Relaxed structures from a DFT study of these cases:
- Ru (P63/mmc)
- pseudomorphic Ru on TiN(111), with a full layer of O in the places of the next N

They can include metastable forms and reference structures, such as a clean host or a free molecule. Learned potentials proposed many of the starting structures, and made any amorphous part.

Whole layers (N3O2RuTi4, net moment 2.9 μB), relaxed in r2SCAN+rVV10 with the first 4 atoms held:
10
Lattice="2.5869 -1.4935 0 0 2.9871 0 0 0 31.2" pbc="T T F"
O 0 0 2
Ti 1.725 0 2.95
N 0.862 1.494 4.17
Ti 0 0 5.389
N 1.725 0 6.614
Ti 0.862 1.494 7.834
N 0 0 9.056
Ti 1.725 0 10.249
O 0.862 1.494 11.331
Ru 1.725 0 13.352

Whole layers (N3O2RuTi4, net moment 0.8 μB), relaxed in PBEsol with the first 4 atoms held:
10
Lattice="2.5869 -1.4935 0 0 2.9871 0 0 0 31.2" pbc="T T F"
O 0 0 2
Ti 1.725 0 2.95
N 0.862 1.494 4.17
Ti 0 0 5.389
N 1.725 0 6.602
Ti 0.863 1.494 7.822
N 0.001 0 9.023
Ti 1.725 0 10.193
O 0.863 1.494 11.275
Ru 0.864 1.495 13.218

Whole layers (N3O2RuTi4, net moment 0.9 μB), relaxed in rev-vdW-DF2 with the first 4 atoms held:
10
Lattice="2.5869 -1.4935 0 0 2.9871 0 0 0 31.2" pbc="T T F"
O 0 0 2
Ti 1.725 0 2.95
N 0.862 1.494 4.17
Ti 0 0 5.389
N 1.726 0 6.621
Ti 0.864 1.494 7.852
N 0.003 0.001 9.065
Ti 1.728 0.002 10.248
O 0.866 1.496 11.348
Ru 0.869 1.498 13.319

Whole layers (N3O2RuTi4, net moment 1.1 μB), relaxed in RPBE with the first 4 atoms held:
10
Lattice="2.5869 -1.4935 0 0 2.9871 0 0 0 31.2" pbc="T T F"
O 0 0 2
Ti 1.725 0 2.95
N 0.862 1.494 4.17
Ti 0 0 5.389
N 1.725 0 6.65
Ti 0.862 1.494 7.901
N 0 0 9.132
Ti 1.725 0 10.331
O 0.863 1.494 11.464
Ru 0.861 1.493 13.467

Whole layers (N3O2RuTi4, net moment 2.7 μB), relaxed in r2SCAN+rVV10 with the first 4 atoms held:
10
Lattice="2.5869 -1.4935 0 0 2.9871 0 0 0 31.2" pbc="T T F"
O 0 0 2
Ti 1.725 0 2.95
N 0.862 1.494 4.17
Ti 0 0 5.389
N 1.724 0 6.612
Ti 0.862 1.494 7.831
N 0 0.001 9.057
Ti 1.724 0.001 10.252
O 0.862 1.494 11.301
Ru 0.862 1.495 13.447

Whole layers (N3O2Ru2Ti4), relaxed in r2SCAN+rVV10 with the first 4 atoms held:
11
Lattice="2.5869 -1.4935 0 0 2.9871 0 0 0 31.2" pbc="T T F"
O 0 0 2
Ti 1.725 0 2.95
N 0.862 1.494 4.17
Ti 0 0 5.389
N 1.725 0 6.611
Ti 0.862 1.494 7.837
N 0 0 9.057
Ti 1.725 0 10.243
O 0.862 1.494 11.303
Ru 0.863 1.494 13.399
Ru 1.726 0 15.215

Whole layers (N3O2Ru2Ti4, net moment 0.2 μB), relaxed in r2SCAN+rVV10 with the first 4 atoms held:
11
Lattice="2.5869 -1.4935 0 0 2.9871 0 0 0 31.2" pbc="T T F"
O 0 0 2
Ti 1.725 0 2.95
N 0.862 1.494 4.17
Ti 0 0 5.389
N 1.725 0 6.611
Ti 0.863 1.494 7.834
N 0.001 0.001 9.056
Ti 1.722 -0.005 10.248
O 0.867 1.501 11.312
Ru 2.081 0.618 13.383
Ru 0.364 0.63 15.194

Whole layers (N3O2Ru2Ti4), relaxed in r2SCAN+rVV10 with the first 4 atoms held:
11
Lattice="2.5869 -1.4935 0 0 2.9871 0 0 0 31.2" pbc="T T F"
O 0 0 2
Ti 1.725 0 2.95
N 0.862 1.494 4.17
Ti 0 0 5.389
N 1.724 0 6.611
Ti 0.862 1.494 7.839
N 0 0 9.059
Ti 1.725 -0.001 10.24
O 0.862 1.494 11.306
Ru 0.862 1.494 13.397
Ru 0 0 15.217

Whole layers (N3O2Ru2Ti4), relaxed in PBEsol with the first 4 atoms held:
11
Lattice="2.5869 -1.4935 0 0 2.9871 0 0 0 31.2" pbc="T T F"
O 0 0 2
Ti 1.725 0 2.95
N 0.862 1.494 4.17
Ti 0 0 5.389
N 1.725 0 6.598
Ti 0.863 1.494 7.818
N 0 0 9.025
Ti 1.725 0 10.193
O 0.863 1.494 11.269
Ru 0.864 1.494 13.331
Ru 0.001 0.001 15.147

Whole layers (N3O2Ru2Ti4), relaxed in rev-vdW-DF2 with the first 4 atoms held:
11
Lattice="2.5869 -1.4935 0 0 2.9871 0 0 0 31.2" pbc="T T F"
O 0 0 2
Ti 1.725 0 2.95
N 0.862 1.494 4.17
Ti 0 0 5.389
N 1.725 0 6.615
Ti 0.863 1.494 7.846
N 0 0 9.065
Ti 1.725 0 10.248
O 0.863 1.494 11.334
Ru 0.865 1.495 13.424
Ru 0.003 0.002 15.265

Whole layers (N3O2Ru2Ti4), relaxed in RPBE with the first 4 atoms held:
11
Lattice="2.5869 -1.4935 0 0 2.9871 0 0 0 31.2" pbc="T T F"
O 0 0 2
Ti 1.725 0 2.95
N 0.862 1.494 4.17
Ti 0 0 5.389
N 1.724 0 6.645
Ti 0.862 1.494 7.897
N 0 0 9.136
Ti 1.724 0 10.336
O 0.862 1.493 11.447
Ru 0.862 1.493 13.588
Ru 0 0 15.452

Whole layers (N3O2Ru3Ti4, net moment 2.2 μB), relaxed in r2SCAN+rVV10 with the first 4 atoms held:
12
Lattice="2.5869 -1.4935 0 0 2.9871 0 0 0 31.2" pbc="T T F"
O 0 0 2
Ti 1.725 0 2.95
N 0.862 1.494 4.17
Ti 0 0 5.389
N 1.725 0 6.611
Ti 0.862 1.494 7.836
N 0 0 9.057
Ti 1.725 0 10.247
O 0.862 1.494 11.3
Ru 0.862 1.494 13.39
Ru 0 0 15.311
Ru 1.725 0 17.249

Whole layers (N3O2Ru3Ti4), relaxed in r2SCAN+rVV10 with the first 4 atoms held:
12
Lattice="2.5869 -1.4935 0 0 2.9871 0 0 0 31.2" pbc="T T F"
O 0 0 2
Ti 1.725 0 2.95
N 0.862 1.494 4.17
Ti 0 0 5.389
N 1.725 -0.001 6.612
Ti 0.863 1.492 7.841
N 0.001 2.986 9.058
Ti 1.725 -0.002 10.24
O 0.863 1.492 11.309
Ru 0.865 1.489 13.379
Ru 0.003 2.982 15.282
Ru 0.865 1.489 17.165

Whole layers (N3O2Ru3Ti4, net moment 2.2 μB), relaxed in r2SCAN+rVV10 with the first 4 atoms held:
12
Lattice="2.5869 -1.4935 0 0 2.9871 0 0 0 31.2" pbc="T T F"
O 0 0 2
Ti 1.725 0 2.95
N 0.862 1.494 4.17
Ti 0 0 5.389
N 1.724 0 6.611
Ti 0.862 1.494 7.836
N 0 0.001 9.059
Ti 1.724 0.001 10.251
O 0.862 1.494 11.296
Ru 0.862 1.495 13.387
Ru 1.724 0.002 15.306
Ru 2.587 -1.491 17.244

Whole layers (N3O2Ru3Ti4, net moment 2.6 μB), relaxed in r2SCAN+rVV10 with the first 4 atoms held:
12
Lattice="2.5869 -1.4935 0 0 2.9871 0 0 0 31.2" pbc="T T F"
O 0 0 2
Ti 1.725 0 2.95
N 0.862 1.494 4.17
Ti 0 0 5.389
N 1.724 -0.001 6.611
Ti 0.861 1.491 7.836
N 2.586 1.493 9.059
Ti 1.725 0.005 10.249
O 0.861 1.492 11.297
Ru 0.862 1.499 13.394
Ru 1.798 0.151 15.309
Ru 2.559 1.43 17.252

Whole layers (N3O2Ru3Ti4), relaxed in r2SCAN+rVV10 with the first 4 atoms held:
12
Lattice="2.5869 -1.4935 0 0 2.9871 0 0 0 31.2" pbc="T T F"
O 0 0 2
Ti 1.725 0 2.95
N 0.862 1.494 4.17
Ti 0 0 5.389
N 1.725 0 6.612
Ti 0.862 1.494 7.84
N 0 0 9.06
Ti 1.725 0 10.243
O 0.863 1.493 11.304
Ru 0.863 1.493 13.381
Ru 1.725 0 15.284
Ru 0.863 1.493 17.166

Whole layers (N3O2Ru3Ti4), relaxed in PBEsol with the first 4 atoms held:
12
Lattice="2.5869 -1.4935 0 0 2.9871 0 0 0 31.2" pbc="T T F"
O 0 0 2
Ti 1.725 0 2.95
N 0.862 1.494 4.17
Ti 0 0 5.389
N 1.725 0 6.598
Ti 0.862 1.494 7.819
N 0 0 9.024
Ti 1.725 0 10.193
O 0.862 1.494 11.269
Ru 0.862 1.494 13.315
Ru 0 0 15.215
Ru 0.862 1.493 17.092

Whole layers (N3O2Ru3Ti4), relaxed in rev-vdW-DF2 with the first 4 atoms held:
12
Lattice="2.5869 -1.4935 0 0 2.9871 0 0 0 31.2" pbc="T T F"
O 0 0 2
Ti 1.725 0 2.95
N 0.862 1.494 4.17
Ti 0 0 5.389
N 1.725 0 6.616
Ti 0.863 1.494 7.848
N 0 0 9.066
Ti 1.725 0.001 10.25
O 0.863 1.494 11.337
Ru 0.864 1.495 13.409
Ru 0.001 0.002 15.334
Ru 0.864 1.496 17.238

Whole layers (N3O2Ru3Ti4), relaxed in RPBE with the first 4 atoms held:
12
Lattice="2.5869 -1.4935 0 0 2.9871 0 0 0 31.2" pbc="T T F"
O 0 0 2
Ti 1.725 0 2.95
N 0.862 1.494 4.17
Ti 0 0 5.389
N 1.725 0 6.646
Ti 0.862 1.494 7.897
N 0 0 9.134
Ti 1.725 0 10.336
O 0.862 1.493 11.448
Ru 0.863 1.494 13.565
Ru 0.001 0.001 15.515
Ru 0.863 1.494 17.45
